Relaxed surfaces of Te22Bi15 (Cm)

Miller indices refer to the conventional cell with roughly a = 53.5 Å, b = 4.4 Å, c = 29.1 Å, beta = 153.3°. A slab's termination, or an adsorbate's site, needn't be the most stable one. Unless it was free, the lattice is the bulk crystal's, which may come from another functional.

A (001) slab (15 Bi and 22 Te atoms), relaxed in r2SCAN+rVV10 with the first 21 atoms held:
37
Lattice="4.4264 0 0 2.2132 26.7311 0 0 0 24.7784" pbc="T T F"
Te 4.426 19.549 10.947
Te 2.213 8.245 11.116
Te 4.426 12.041 11.07
Te 2.213 15.787 11.061
Te 2.213 23.553 11.146
Te 2.213 0.698 11.242
Te 4.426 4.469 11.154
Bi 2.213 20.765 12.908
Bi 2.213 13.273 13.135
Bi 4.426 17.049 13.094
Bi 2.213 5.736 13.197
Bi 4.426 9.51 13.16
Bi 4.426 24.979 13.159
Bi 4.426 1.991 13.264
Te 4.426 22.109 14.498
Te 4.426 14.55 14.827
Te 2.213 18.367 14.777
Te 4.426 7.009 14.886
Te 2.213 10.77 14.858
Te 2.213 26.147 14.9
Te 2.213 3.237 14.957
Te 4.426 17.066 7.242
Te 2.213 13.277 7.327
Te 2.213 5.718 7.391
Te 4.426 9.496 7.361
Te 2.213 20.997 7.384
Te 4.426 1.905 7.459
Te 4.426 24.845 7.48
Bi 2.213 18.344 8.905
Bi 4.426 14.542 8.997
Bi 2.213 3.193 9.126
Bi 4.426 6.98 9.075
Bi 2.213 10.753 9.053
Bi 4.426 22.257 9.109
Bi 2.213 26.104 9.167
Bi 4.426 20.111 16.954
Te 2.213 21.248 18.422

A (20-1) slab (15 Bi and 22 Te atoms), relaxed in r2SCAN+rVV10 with the first 27 atoms held:
37
Lattice="4.4264 0 0 -2.2132 13.0797 0 0 0 42.9445" pbc="T T F"
Bi 2.213 11.768 11.797
Te 0 4.474 11.966
Te 0 9.948 12.871
Bi 2.213 2.723 13.192
Te 0 0.626 14.345
Bi 0 11.56 15.494
Te 2.213 4.32 15.78
Te 2.213 9.816 16.665
Bi 0 2.563 16.966
Te 2.213 0.434 18.086
Bi 2.213 11.423 19.262
Te 0 4.149 19.557
Te 0 9.662 20.437
Bi 2.213 2.387 20.724
Te 0 0.278 21.878
Bi 0 11.269 23.023
Te 2.213 3.977 23.314
Te 2.213 9.494 24.205
Bi 0 2.222 24.495
Te 2.213 0.115 25.651
Bi 2.213 11.07 26.77
Te 0 3.847 27.084
Te 0 9.339 27.991
Bi 2.213 2.09 28.238
Te 0 0.001 29.421
Bi 0 10.953 30.567
Te 2.213 3.586 30.896
Te 2.213 4.738 8.312
Te 0 8.446 9.102
Bi 0 2.9 9.511
Bi 2.213 6.945 10.275
Te 2.213 0.827 10.562
Te 2.213 9.101 31.543
Bi 0 1.57 31.917
Te 0 12.768 33.16
Bi 2.213 10.281 34.263
Te 0 8.611 35.22

A (10-1) slab (15 Bi and 22 Te atoms), relaxed in r2SCAN+rVV10 with the first 17 atoms held:
37
Lattice="4.4264 0 0 0 30.3798 0 0 0 28.9699" pbc="T T F"
Te 2.213 9.117 12.243
Bi 0 21.805 12.528
Te 0 16.413 12.854
Bi 0 11.002 13.239
Te 2.213 23.719 13.481
Te 0 5.717 13.915
Te 2.213 29.326 13.881
Bi 2.213 18.413 14.189
Te 2.213 13.006 14.527
Bi 0 27.65 14.644
Bi 2.213 7.615 14.853
Te 0 20.294 15.167
Te 2.213 2.359 15.596
Bi 0 15.027 15.829
Te 0 9.613 16.185
Bi 0 4.223 16.563
Te 2.213 16.894 16.82
Te 0 19.308 7.337
Bi 2.213 21.141 8.47
Te 2.213 15.852 8.911
Te 0 23.127 9.575
Bi 0 17.699 9.854
Te 0 12.521 10.599
Bi 2.213 25.122 10.911
Te 2.213 19.787 11.184
Bi 2.213 14.381 11.591
Te 0 27.032 11.601
Bi 2.213 11.637 17.471
Te 0 29.126 17.547
Te 2.213 6.263 17.899
Bi 2.213 0.7 18.056
Te 0 13.494 18.461
Bi 0 8.322 19.224
Te 0 2.756 19.432
Te 2.213 10.169 20.166
Bi 2.213 4.804 20.479
Te 0 6.614 21.685

A (71-1) slab (60 Bi and 88 Te atoms), relaxed in r2SCAN+rVV10 with the first 38 atoms held:
148
Lattice="17.1329 0 0 6.0377 28.8351 0 0 0 26.7394" pbc="T T F"
Bi 7.378 13.711 11.15
Bi 10.733 17.312 12.745
Te 19.378 13.472 12.82
Te 7.914 18.5 12.815
Bi 9.145 21.323 12.787
Bi 7.611 25.416 12.844
Bi 17.159 0.665 12.893
Te 14.374 1.964 12.949
Bi 15.577 4.724 12.921
Bi 16.682 14.87 12.917
Te 13.708 16.042 12.852
Te 12.212 20.144 12.94
Te 6.384 22.62 12.865
Te 21.97 26.713 12.911
Te 12.827 6.07 12.989
Bi 14.059 8.849 12.979
Te 15.452 11.813 13.042
Bi 12.483 12.972 12.987
Te 9.761 14.432 13.034
Te 18.009 17.603 13.013
Te 16.462 21.736 13.042
Te 10.637 24.199 12.975
Te 9.088 28.311 13.011
Te 7.304 1.069 13.116
Te 1.496 3.567 13.051
Te 17.113 7.669 13.121
Te 4.146 9.271 13.142
Te 11.301 10.152 13.058
Bi 15.243 18.95 13.066
Bi 13.691 23.043 13.107
Te 14.902 25.83 13.076
Bi 12.127 27.119 13.145
Bi 4.534 2.373 13.184
Te 5.775 5.167 13.176
Bi 18.474 10.465 13.223
Bi 3.004 6.444 13.253
Te 6.047 12.681 13.486
Bi 4.519 14.99 14.278
Te 10.924 8.871 8.502
Bi 10.17 11.443 8.537
Te 5.199 12.248 9.457
Te 10.88 17.31 9.829
Bi 19.831 13.747 9.911
Te 16.61 14.764 9.855
Bi 13.74 16.075 9.878
Te 15.144 18.862 9.91
Te 9.384 21.396 9.869
Te 7.808 25.483 9.925
Te 0.219 0.774 9.952
Te 4.416 2.316 10.041
Te 15.799 4.863 10.006
Te 14.219 8.91 10.036
Bi 15.486 11.77 10.043
Te 12.616 13.081 9.954
Bi 12.261 20.19 9.983
Te 13.583 22.995 9.961
Bi 10.692 24.259 10.039
Te 12.02 27.086 10.003
Bi 1.527 3.536 10.112
Te 2.906 6.471 10.083
Te 18.36 10.574 10.076
Bi 18.466 17.824 10.129
Bi 16.889 21.917 10.148
Bi 9.172 28.327 10.072
Bi 7.778 1.262 10.221
Bi 17.079 7.722 10.17
Te 7.119 8.003 10.198
Bi 4.472 9.234 10.205
Bi 15.366 26.021 10.183
Bi 6.143 5.244 10.255
Te 3.928 16.381 10.321
Te 19.493 20.546 10.274
Te 17.947 24.643 10.305
Te 8.795 3.988 10.37
Te 16.412 28.744 10.367
Te 8.62 11.162 10.935
Te 20.725 23.913 15.792
Te 19.179 28.007 15.818
Te 11.576 3.26 15.861
Te 10.026 7.35 15.926
Te 5.127 19.755 15.86
Bi 7.979 18.591 16.049
Bi 6.322 22.598 16
Bi 14.319 1.963 16.097
Bi 12.768 6.053 16.114
Te 8.511 11.412 16.064
Te 6.966 15.711 16.096
Te 9.454 21.458 16.135
Bi 21.925 26.704 16.053
Te 0.301 0.8 16.202
Te 15.884 4.89 16.247
Bi 11.248 10.125 16.212
Bi 9.718 14.217 16.231
Te 16.757 14.841 16.159
Te 10.951 17.308 16.155
Te 15.295 18.878 16.209
Te 7.893 25.521 16.167
Te 4.606 2.413 16.336
Te 14.332 8.959 16.291
Te 12.661 13.097 16.276
Bi 14.063 16.084 16.277
Te 13.76 23.032 16.26
Te 12.206 27.169 16.295
Te 3.056 6.531 16.39
Te 18.538 10.654 16.366
Bi 15.801 11.959 16.415
Bi 12.604 20.231 16.377
Bi 11.061 24.39 16.445
Bi 1.886 3.744 16.521
Te 3.04 14.073 16.523
Bi 19.773 16.933 16.474
Bi 9.474 28.48 16.469
Bi 17.445 7.83 16.582
Te 9.982 0.304 18.547
Te 17.578 25.062 18.518
Te 8.443 4.398 18.628
Te 19.242 20.986 18.643
Bi 11.018 3.03 18.749
Bi 20.185 23.755 18.691
Bi 18.61 27.791 18.705
Bi 9.527 7.114 18.828
Te 6.959 8.503 18.767
Te 5.548 12.609 18.822
Bi 4.814 19.864 18.782
Bi 8.12 11.179 18.978
Bi 6.574 15.333 18.977
Bi 17.263 0.745 19.14
Te 3.889 16.985 19.087
Bi 10.98 17.272 19.105
Te 8.031 18.555 19.149
Bi 9.34 21.401 19.078
Bi 7.777 25.538 19.093
Te 14.389 1.973 19.222
Bi 15.734 4.825 19.178
Bi 14.167 8.908 19.221
Te 13.825 15.989 19.222
Te 6.449 22.677 19.165
Te 21.998 26.725 19.186
Te 12.87 6.077 19.274
Te 11.347 10.168 19.338
Te 15.499 11.867 19.348
Bi 12.734 13.086 19.336
Te 9.674 14.348 19.277
Te 12.241 20.125 19.275
Te 10.685 24.264 19.321
Te 1.513 3.576 19.397
Te 9.101 28.357 19.356
Te 17.104 7.667 19.456

A (91-3) slab (60 Bi and 88 Te atoms), relaxed in r2SCAN+rVV10 with the first 58 atoms held:
148
Lattice="14.6685 0 0 4.3806 31.7092 0 0 0 28.2754" pbc="T T F"
Te 2.648 12.783 11.644
Te 10.733 20.296 11.702
Bi 6.632 7.048 11.827
Te 10.354 1.232 11.904
Bi 14.417 14.293 11.876
Te 3.751 8.572 12.062
Te 11.864 15.924 12.24
Bi 7.781 2.849 12.264
Bi 15.523 10.061 12.309
Te 15.889 28.738 12.347
Te 4.899 4.371 12.499
Bi 2.034 5.89 12.746
Te 12.978 11.73 12.652
Bi 13.32 30.372 12.698
Te 17.027 24.499 12.803
Te 6.04 0.151 12.944
Te 14.118 7.516 13.093
Te 3.29 20.257 13.136
Bi 14.464 26.169 13.135
Bi 3.173 1.696 13.174
Te 7.063 19.123 13.19
Te 11.593 27.692 13.375
Te 0.601 3.319 13.53
Bi 15.478 21.975 13.487
Bi 8.678 29.201 13.598
Bi 5.946 21.703 13.811
Te 12.672 23.48 13.778
Te 4.843 15.966 13.875
Bi 9.865 25.075 14.012
Te 6.121 30.826 13.963
Bi 16.903 17.496 14.271
Te 6.077 11.756 14.371
Te 14.041 19.159 14.426
Te 7.24 26.599 14.4
Bi 3.508 13.363 14.74
Bi 11.241 20.653 14.729
Te 7.195 7.548 14.795
Te 15.313 14.914 14.967
Te 8.73 22.427 15.025
Bi 4.628 9.179 15.15
Te 8.35 3.362 15.227
Bi 12.413 16.424 15.199
Te 1.747 10.702 15.384
Bi 5.777 4.98 15.587
Bi 13.519 12.191 15.631
Te 9.861 18.054 15.562
Te 13.885 30.869 15.669
Te 2.895 6.501 15.821
Bi 6.936 0.793 16.021
Te 10.974 13.861 15.975
Bi 14.699 8.02 16.068
Te 15.024 26.63 16.125
Te 4.036 2.282 16.267
Te 12.114 9.646 16.416
Bi 1.169 3.826 16.496
Te 5.06 21.253 16.513
Te 15.955 22.387 16.459
Bi 12.461 28.3 16.457
Te 9.274 11.768 7.836
Te 3.57 14.873 7.843
Bi 6.734 13.167 8
Te 10.561 7.611 8.349
Te 4.989 10.831 8.253
Bi 15.15 16.35 8.282
Te 12.631 17.854 8.399
Bi 8.111 9.171 8.455
Te 11.559 3.436 8.591
Bi 9.155 5.096 8.821
Te 5.932 6.539 8.806
Bi 2.206 12.371 8.75
Te 14.023 13.734 8.935
Te 17.014 30.952 8.896
Bi 10.215 0.882 8.998
Te 7.038 2.321 9.218
Bi 3.067 7.962 9.222
Te 5.141 18.203 9.304
Te 18.107 26.755 9.307
Te 15.15 9.626 9.438
Bi 15.68 28.413 9.44
Bi 4.422 3.883 9.577
Te 12.503 29.797 9.668
Te 1.625 5.469 9.802
Te 4.566 22.524 9.794
Bi 16.796 24.224 9.893
Bi 9.841 31.434 10.045
Bi 2.983 20.117 10.187
Te 13.649 25.625 10.204
Te 2.783 1.312 10.253
Te 8.838 16.84 10.39
Bi 7.699 19.36 10.379
Bi 10.959 27.231 10.411
Te 14.693 21.369 10.458
Bi 4.288 15.604 10.676
Te 8.27 28.798 10.73
Te 6.949 13.932 10.842
Bi 12.059 23.027 10.857
Te 16.061 17.021 11.005
Bi 13.144 18.611 11.117
Te 9.353 24.534 11.203
Te 8.152 9.646 11.375
Bi 5.587 11.298 11.402
Te 9.249 5.445 11.758
Te 13.216 5.42 16.571
Bi 4.514 24.138 16.663
Te 9.536 29.801 16.786
Te 14.295 1.22 16.944
Bi 13.467 23.904 16.908
Bi 6.573 31.315 16.898
Te 2.753 18.035 17.095
Bi 14.718 19.516 17.283
Te 10.721 25.662 17.311
Bi 7.877 27.072 17.502
Te 5.182 28.669 17.478
Te 3.945 13.753 17.632
Te 12.058 21.273 17.764
Bi 15.934 15.303 17.881
Bi 9.111 22.48 17.974
Te 5.019 9.501 18.079
Bi 2.331 11.124 18.256
Te 13.314 16.999 18.275
Te 6.154 5.363 18.547
Bi 10.251 18.318 18.477
Te 6.793 24.423 18.496
Te 14.372 12.767 18.673
Te 7.843 20.019 18.738
Bi 3.37 6.967 18.753
Te 7.252 1.197 18.941
Bi 11.218 14.167 18.887
Te 15.428 8.533 19.13
Te 8.835 15.857 19.095
Bi 4.702 2.89 19.15
Te 18.102 25.029 19.24
Bi 15.787 26.72 19.154
Bi 12.259 9.986 19.325
Te 1.816 4.288 19.543
Bi 13.31 5.773 19.499
Te 9.859 11.652 19.452
Te 12.785 28.802 19.497
Te 10.9 7.441 19.713
Bi 9.906 30.259 19.677
Te 14.01 24.554 19.82
Bi 14.315 1.693 19.861
Te 11.882 3.252 19.962
Bi 11.398 26.348 20.11
Te 7.148 31.705 20.116
Bi 5.376 29.37 20.326
Te 8.538 27.646 20.472
Te 17.514 30.758 20.465

A (71-3) slab (45 Bi and 66 Te atoms), relaxed in r2SCAN+rVV10 with the first 52 atoms held:
111
Lattice="13.2656 0 0 -3.9908 30.6373 0 0 0 26.4268" pbc="T T F"
Te 2.189 7.165 11.033
Bi 5.125 8.152 11.047
Te 1.897 11.511 11.104
Te 1.377 15.892 11.111
Te 0.839 20.24 11.133
Te 3.167 2.65 11.189
Te 0.3 24.571 11.166
Te -0.198 28.916 11.197
Te 8.203 8.368 11.523
Te 7.294 12.747 11.455
Te 6.796 17.114 11.475
Te 6.275 21.458 11.503
Te 5.739 25.799 11.53
Te 8.715 3.849 11.592
Te 5.218 30.155 11.551
Bi 0.184 9.195 12.076
Bi -0.199 13.507 12.149
Bi -0.725 17.853 12.175
Bi -1.268 22.184 12.206
Bi -1.8 26.527 12.232
Bi 1.691 0.211 12.277
Bi 1.022 4.509 12.302
Te 11.085 11.068 13.138
Te 10.63 15.411 13.179
Te 10.072 19.725 13.217
Te 9.549 24.088 13.234
Te 12.529 2.142 13.294
Te 11.861 6.556 13.254
Te 9.019 28.432 13.26
Te 4.884 7.633 13.869
Bi 8.72 13.033 14.148
Bi 8.146 17.308 14.205
Bi 7.641 21.65 14.237
Bi 10.061 4.037 14.323
Bi 9.504 8.415 14.325
Bi 7.12 25.986 14.269
Bi 6.555 30.305 14.302
Te 1.45 9.307 14.835
Bi 4.387 10.294 14.849
Te 1.159 13.653 14.906
Te 0.638 18.035 14.913
Te 0.1 22.382 14.936
Te 3.055 0.421 15
Te 2.428 4.792 14.992
Te -0.438 26.713 14.968
Te 7.465 10.51 15.325
Te 6.556 14.89 15.258
Te 6.057 19.256 15.278
Te 5.536 23.6 15.305
Te 5.001 27.941 15.333
Te 8.47 1.66 15.353
Te 7.977 5.991 15.394
Te 2.607 4.84 6.875
Bi 4.836 6.63 7.256
Te 2.107 13.886 7.425
Te 3.928 0.479 7.48
Te 1.736 18.237 7.464
Te 1.203 22.516 7.494
Te 0.659 26.808 7.52
Te 3.27 8.978 7.757
Bi 0.981 6.965 8.389
Bi 0.23 15.934 8.398
Bi -0.25 20.167 8.397
Bi -0.784 24.447 8.43
Bi 0.552 11.708 8.473
Bi -1.36 28.677 8.498
Bi 1.878 2.184 8.575
Te 11.865 8.865 9.414
Te 11.477 13.243 9.377
Te 12.601 4.457 9.531
Te 10.783 17.621 9.532
Te 10.252 21.968 9.546
Te 13.256 -0.001 9.615
Te 9.728 26.298 9.581
Te 5.671 5.608 9.869
Bi 10.364 6.241 10.527
Bi 9.474 10.907 10.483
Bi 8.94 15.379 10.533
Bi 8.519 19.637 10.533
Bi 7.999 23.85 10.561
Bi 7.398 28.083 10.613
Bi 10.828 1.844 10.661
Bi -0.659 11.358 15.846
Bi -1.053 15.698 15.837
Bi 0.963 2.253 15.907
Bi -1.617 19.991 15.873
Bi -2.127 24.27 15.892
Bi -2.714 28.542 15.934
Bi 0.059 6.717 16.02
Te 10.345 13.205 16.844
Te 9.874 17.521 16.823
Te 11.09 8.728 16.922
Te 9.36 21.862 16.873
Te 8.828 26.192 16.901
Te 8.282 30.548 16.901
Te 11.668 4.359 17.118
Te 4.131 9.078 17.485
Bi 9.264 5.901 18.01
Bi 7.682 15.153 17.96
Bi 7.173 19.42 17.998
Bi 6.63 23.709 18.039
Bi 9.602 1.613 18.078
Bi 8.242 10.931 18.133
Bi 6.135 28.025 18.052
Te 6.576 8.441 18.524
Te 6.163 12.755 18.82
Te 5.698 17.046 18.905
Te 5.176 21.338 18.925
Te 7.744 3.682 19.041
Te 4.664 25.668 18.96
Te 4.13 29.954 19.005

A (71-2) slab (60 Bi and 88 Te atoms), relaxed in r2SCAN+rVV10 with the first 60 atoms held:
148
Lattice="14.6685 0 0 6.3842 29.7647 0 0 0 27.3168" pbc="T T F"
Te 9.815 28.439 11.121
Bi 12.831 8.929 11.383
Bi 11.817 13.136 11.501
Bi 10.673 17.361 11.536
Bi 9.515 21.57 11.572
Bi 8.366 25.792 11.607
Bi 0.861 0.23 11.667
Bi 14.257 4.39 11.661
Bi 3.299 8.622 11.674
Te 10.025 10.392 11.84
Te 8.946 14.623 11.91
Te 7.773 18.813 11.947
Te 11.395 6.026 12.002
Te 6.632 23.056 11.975
Te 20.153 27.279 12.01
Te 12.666 1.746 12.065
Bi 7.218 11.95 12.25
Bi 6.031 16.097 12.3
Bi 4.907 20.322 12.347
Bi 18.436 24.537 12.39
Bi 17.257 28.731 12.422
Bi 9.767 3.221 12.464
Bi 8.595 7.476 12.469
Te 4.593 13.422 12.806
Te 18.143 17.672 12.844
Te 8.328 0.587 12.949
Te 17.004 21.896 12.883
Te 15.851 26.115 12.917
Te 7.214 4.801 13.007
Te 6.083 9.206 12.962
Te 2.413 7.873 14.309
Te 13.309 9.007 14.382
Te 12.377 13.26 14.524
Te 11.238 17.523 14.544
Te 14.861 4.661 14.638
Te 10.084 21.749 14.574
Te 8.929 25.957 14.611
Te 1.427 0.421 14.66
Bi 10.828 10.675 14.922
Bi 9.814 14.882 15.041
Bi 8.669 19.108 15.076
Bi 7.511 23.316 15.112
Bi 6.362 27.538 15.146
Bi 13.526 1.976 15.206
Bi 12.253 6.136 15.201
Bi 15.964 10.368 15.214
Te 8.022 12.138 15.38
Te 6.942 16.369 15.449
Te 9.391 7.772 15.542
Te 5.77 20.559 15.486
Te 19.297 24.802 15.515
Te 18.15 29.026 15.549
Te 10.663 3.492 15.605
Bi 5.214 13.697 15.79
Bi 4.027 17.844 15.84
Bi 17.572 22.068 15.887
Bi 16.433 26.284 15.93
Bi 8.869 0.713 15.961
Bi 7.763 4.967 16.004
Bi 6.591 9.222 16.009
Te 3.29 5.439 7.887
Te 4.462 1.357 8.039
Te 12.078 26.748 8.002
Bi 15.184 7.436 8.103
Te 12.439 8.664 8.205
Te 16.773 9.909 8.169
Te 15.726 14.212 8.201
Te 14.583 18.417 8.193
Te 13.402 22.605 8.176
Bi 9.53 28.133 8.255
Bi 14.372 11.621 8.382
Bi 13.283 15.801 8.393
Te 9.983 17.158 8.437
Bi 12.132 19.992 8.399
Bi 10.9 24.103 8.396
Te 0.091 0.093 8.547
Bi 1.826 2.892 8.473
Te 13.566 4.347 8.525
Te 11.177 12.924 8.459
Te 8.822 21.358 8.487
Te 7.705 25.633 8.474
Bi 9.389 10.286 8.818
Bi 10.803 5.87 9.022
Bi 8.473 14.516 8.955
Bi 7.32 18.674 9.011
Bi 6.058 22.796 9.033
Bi 12.088 1.615 9.126
Bi 19.59 27.113 9.09
Te 6.868 11.738 9.243
Te 8.16 7.481 9.419
Te 5.73 15.968 9.364
Te 4.554 20.223 9.376
Te 18.078 24.44 9.439
Te 9.384 3.225 9.481
Te 16.921 28.684 9.476
Bi 5.642 5.071 9.665
Te 5.62 2.181 10.385
Te 15.324 7.238 11.017
Te 14.423 11.532 11.327
Te 13.285 15.805 11.341
Te 10.976 24.226 11.349
Te 2.213 2.931 11.39
Te 12.134 20.015 11.352
Te 4.136 5.901 12.034
Te 17.196 15.139 16.098
Te 16.098 19.402 16.056
Te 14.955 23.629 16.088
Te 13.803 27.843 16.132
Te 6.278 2.301 16.159
Te 5.18 6.508 16.3
Te 4.058 10.956 16.383
Bi 14.585 12.624 17.448
Te 14.743 9.774 17.718
Te 11.208 10.732 17.978
Te 10.17 14.929 17.971
Te 9.036 19.218 17.988
Te 7.872 23.439 18.045
Te 13.877 2.094 18.121
Te 12.639 6.4 18.137
Te 6.725 27.628 18.063
Bi 8.649 12.267 18.383
Bi 7.436 16.491 18.372
Bi 6.353 20.781 18.411
Bi 19.794 24.937 18.454
Bi 18.68 29.147 18.471
Bi 11.141 3.597 18.572
Bi 10.061 7.942 18.551
Te 5.865 13.854 18.87
Te 4.768 18.079 18.914
Te 18.257 22.25 18.947
Te 9.599 0.928 19.015
Te 8.455 5.145 19.004
Te 7.145 9.481 19.01
Bi 17.533 15.421 19.022
Bi 16.132 19.455 19.012
Bi 14.978 23.629 19.038
Te 17.103 26.471 18.985
Bi 6.347 2.294 19.115
Bi 13.817 27.836 19.089
Bi 5.351 6.488 19.24
Te 13.673 21.019 19.226
Bi 4.197 10.763 19.312
Te 14.945 16.806 19.321
Te 12.527 25.225 19.26
Te 11.397 29.45 19.324
Te 3.944 3.923 19.418
Te 2.905 8.153 19.411
Te 16.415 12.708 19.732

A (310) slab (45 Bi and 66 Te atoms), relaxed in r2SCAN+rVV10 with the first 40 atoms held:
111
Lattice="14.6685 0 0 -4.277 27.2092 0 0 0 26.0279" pbc="T T F"
Te 4.939 14.769 11.012
Te -0.821 24.838 11.102
Bi 4.862 0.284 11.305
Bi 6.666 17.51 11.364
Te 13.074 7.628 11.573
Te 0.586 13.376 11.565
Te 8.081 20.191 11.566
Te 6.655 3.06 11.684
Bi 2.024 16.091 11.772
Te 9.301 8.703 11.938
Bi 8.246 5.718 11.982
Te 3.766 18.805 12.138
Te 2.317 1.711 12.236
Bi 3.756 4.381 12.453
Bi 5.507 21.565 12.493
Te 5.384 7.209 12.736
Te -0.533 17.47 12.707
Te 6.925 24.245 12.697
Bi 6.82 10.173 12.894
Bi 0.9 20.158 12.917
Bi 11.957 9.801 13.095
Te 8.37 12.773 13.182
Te 2.625 22.894 13.269
Te 1.203 5.765 13.388
Bi 2.584 8.488 13.565
Bi 4.358 25.632 13.625
Te 4.014 11.467 13.716
Te 10.084 1.105 13.845
Te -1.672 21.538 13.844
Bi 5.807 14.205 14.103
Bi -0.24 24.217 14.056
Te 7.231 16.884 14.31
Te 1.478 26.963 14.401
Te 0.072 10.03 14.49
Bi 1.207 12.865 14.517
Bi 7.515 2.466 14.777
Te 8.85 5.205 14.926
Te 2.935 15.534 14.884
Te -2.824 25.603 14.974
Bi 4.662 18.275 15.236
Te 1.281 24.182 7.235
Te 11.199 8.068 7.605
Te 2.687 12.651 7.735
Bi 2.569 26.753 7.653
Te 8.853 2.465 7.835
Bi 8.884 17.113 7.942
Te 10.286 19.582 8.148
Te 13.476 4.645 8.236
Bi 4.02 15.198 8.206
Te 6.157 18.029 8.18
Te 4.455 1.02 8.431
Bi 10.557 5.096 8.428
Bi 6.266 3.684 8.793
Bi -0.85 7.462 8.817
Bi 7.81 21.05 8.78
Te 7.482 6.466 8.906
Te 1.621 16.722 8.874
Bi 9.034 9.509 9.116
Te 9.233 23.573 9.151
Bi 3.178 19.548 9.316
Te 4.694 22.188 9.525
Te 3.273 5.054 9.617
Te 10.538 11.981 9.57
Te 0.52 20.728 9.722
Bi 6.799 25.006 9.839
Bi 4.689 7.689 9.902
Te 6.106 10.744 9.961
Bi 1.785 23.466 9.978
Te 12.282 0.419 10.124
Bi 8.06 13.328 10.329
Te 3.512 26.251 10.401
Te 2.015 9.159 10.472
Bi 3.134 11.923 10.487
Te 9.319 16.152 10.717
Bi 9.726 1.694 10.782
Te 10.909 4.502 11.305
Te 10.793 8.393 15.308
Bi 2.727 1.188 15.375
Te -1.403 14.143 15.422
Te 6.054 20.965 15.503
Te 4.656 3.854 15.623
Bi -0.065 16.979 15.753
Te 1.715 19.569 15.805
Bi 10.858 11.188 15.939
Te 0.218 2.508 16.047
Bi 6.264 6.725 16.003
Te 7.404 9.578 15.993
Bi 3.501 22.342 16.07
Bi 1.478 5.138 16.273
Te -2.668 18.163 16.379
Te 4.841 24.979 16.444
Te 3.379 8.007 16.486
Bi 4.831 10.897 16.529
Bi -1.391 20.73 16.677
Te -0.983 6.556 16.941
Te 6.317 13.544 16.892
Te 0.45 23.638 17.223
Bi 0.287 9.155 17.296
Bi 1.858 26.464 17.311
Te 10.933 22.219 17.511
Te 7.949 1.853 17.672
Te 1.913 12.241 17.663
Bi -2.227 24.701 17.698
Bi 3.531 15.234 17.791
Te 5.073 17.726 18.028
Te 12.586 10.711 18.211
Bi -0.532 13.66 18.195
Te 3.677 0.558 18.262
Bi 5.563 3.41 18.369
Te 6.824 6.05 18.733
Te 0.881 16.344 18.655
